Relaxed structures from a DFT study of the aqueous cleavage of the Si-N bond of Si(SiH3)2(NH2)-NHSiH3 (a cluster model of silicon-rich nitride) by acid hydrolysis with H3O⁺; 3 further explicit waters

They can include metastable forms and fragments. Learned potentials proposed many of the starting structures.

The reactants' complex (21 H, 2 N, 4 O and 4 Si atoms, charge +1, singlet), relaxed in B3LYP-D4 in a continuum of water:
31
pbc="F F F"
N 0.652 -0.29 1.444
Si 0.089 -1.374 0.043
Si -1.333 -2.971 1.022
Si 2.053 -2.284 -0.868
N -0.706 -0.345 -1.068
Si -2.39 0.008 -1.277
O 1.793 1.939 0.102
O 1.424 1.231 -2.515
O -0.589 3.172 0.793
O -1.644 1.11 2.25
H 1.236 0.494 1.077
H 1.193 -0.777 2.17
H -2.32 -2.337 1.932
H -0.489 -3.913 1.801
H -2.039 -3.716 -0.05
H 1.676 -3.315 -1.868
H 2.853 -1.224 -1.535
H 2.867 -2.913 0.204
H -0.069 0.195 -1.672
H -3.146 -0.887 -0.369
H -2.811 -0.24 -2.679
H -2.709 1.421 -0.951
H 1.761 1.737 -0.865
H -0.174 0.165 1.905
H 2.647 2.369 0.26
H 1.249 1.945 -3.148
H 2.12 0.693 -2.926
H -0.413 4.002 1.261
H 0.3 2.815 0.556
H -1.332 1.931 1.793
H -1.75 1.358 3.181

The products' complex (21 H, 2 N, 4 O and 4 Si atoms, charge +1, singlet), relaxed in B3LYP-D4 in a continuum of water:
31
pbc="F F F"
N 0.393 -0.238 -1.515
Si -0.388 -1.419 -0.287
Si 1.269 -3.069 0.027
Si -2.299 -2.223 -1.413
N 1.158 1.021 1.986
Si 0.597 2.747 2.007
O -1.472 1.906 -1.737
O -0.712 -0.564 1.022
O -2.54 1.333 0.714
O 2.891 0.554 -0.249
H 0.578 -0.66 -2.434
H 1.302 0.125 -1.162
H 1.666 -3.698 -1.262
H 0.751 -4.132 0.929
H 2.48 -2.469 0.652
H -3.248 -1.113 -1.699
H -1.931 -2.876 -2.699
H -2.987 -3.225 -0.557
H 1.49 0.689 2.9
H 0.194 3.047 0.622
H 1.743 3.569 2.445
H -0.527 2.811 2.958
H -1.906 0.574 0.879
H -0.237 0.586 -1.675
H 1.935 0.878 1.303
H 3.51 -0.19 -0.18
H -3.422 0.931 0.693
H -1.957 1.753 -0.886
H 0.371 0.343 1.651
H 3.417 1.291 -0.598
H -2.12 1.72 -2.433

An intermediate (21 H, 2 N, 4 O and 4 Si atoms, charge +1, singlet), relaxed in B3LYP-D4 in a continuum of water:
31
pbc="F F F"
N 0.962 -1.829 -1.094
Si -0.553 -0.534 -0.668
Si -1.635 -2.078 0.748
Si -1.166 -0.475 -2.948
N -1.975 0.915 -0.169
Si -1.557 2.577 -0.739
O 3.134 0.079 0.207
O 0.373 1.142 2.686
O 3.073 0.608 2.89
O 0.531 0.555 -0.023
H 1.652 -1.438 -1.747
H 1.493 -2.092 -0.256
H -1.011 -3.426 0.698
H -3.066 -2.195 0.361
H -1.574 -1.573 2.147
H -0.069 0.101 -3.771
H -2.403 0.317 -3.171
H -1.403 -1.87 -3.41
H -2.069 0.934 0.855
H -2.822 3.302 -0.995
H -0.776 3.236 0.322
H -0.789 2.44 -1.993
H 3.7 0.732 -0.232
H 1.512 0.367 -0.024
H 0.629 -2.705 -1.512
H -2.899 0.627 -0.514
H -0.193 0.454 3.07
H 3.23 -0.172 3.444
H 2.098 0.769 2.939
H 3.221 0.264 1.178
H 0.353 0.967 1.717

An intermediate (21 H, 2 N, 4 O and 4 Si atoms, charge +1, singlet), relaxed in B3LYP-D4 in a continuum of water:
31
pbc="F F F"
N 0.223 -3.081 -0.602
Si -0.147 -1.076 0.449
Si 0.664 -2.239 2.332
Si -2.371 -1.457 -0.224
N 0.987 -0.42 -0.727
Si 2.222 0.737 -0.288
O -0.778 1.201 -2.369
O -1.349 2.411 -0.165
O -0.341 0.526 1.202
O 0.074 4.557 0.092
H -0.324 -3.86 -0.222
H 1.206 -3.365 -0.545
H 0.545 -1.447 3.588
H 2.102 -2.579 2.143
H -0.072 -3.518 2.528
H -3.262 -0.304 0.074
H -2.917 -2.648 0.486
H -2.458 -1.741 -1.684
H 1.315 -1.076 -1.435
H 2.781 0.478 1.064
H 3.308 0.601 -1.29
H 1.722 2.131 -0.322
H -0.114 0.604 -1.942
H 0 -3.035 -1.601
H -0.284 1.71 -3.031
H -0.792 3.257 -0.046
H -1.176 2.054 -1.107
H -0.687 0.533 2.107
H -0.952 1.676 0.455
H 1.007 4.304 0.187
H -0.133 5.064 0.894

A reactant or product on its own (12 H, 2 N and 4 Si atoms, singlet), relaxed in B3LYP-D4 in a continuum of water:
18
pbc="F F F"
N -0.532 1.493 1.473
Si 0.172 0.334 0.401
Si 2.41 0.087 1.067
Si 0.047 1.306 -1.734
N -0.522 -1.265 0.351
Si -1.806 -1.886 -0.625
H -1.453 1.881 1.271
H -0.401 1.407 2.481
H 3.145 -0.797 0.121
H 2.504 -0.526 2.422
H 3.114 1.398 1.11
H 0.355 0.331 -2.816
H -1.292 1.896 -2.008
H 1.046 2.408 -1.817
H -0.209 -1.891 1.097
H -1.427 -3.164 -1.283
H -2.103 -0.87 -1.664
H -3.049 -2.144 0.152

A reactant or product on its own (9 H, 1 N, 1 O and 3 Si atoms, singlet), relaxed in B3LYP-D4 in a continuum of water:
14
pbc="F F F"
N -0.13 -1.773 -0.62
Si -0.408 -0.164 -0.096
O -2.001 0.362 -0.163
Si 0.94 1.216 -1.443
Si 0.108 -0.034 2.19
H -0.47 -2.575 -0.091
H -0.03 -2.004 -1.608
H -2.424 0.416 -1.035
H 0.688 2.652 -1.148
H 2.383 0.941 -1.206
H 0.658 0.987 -2.888
H 1.565 -0.252 2.401
H -0.247 1.299 2.747
H -0.632 -1.072 2.96
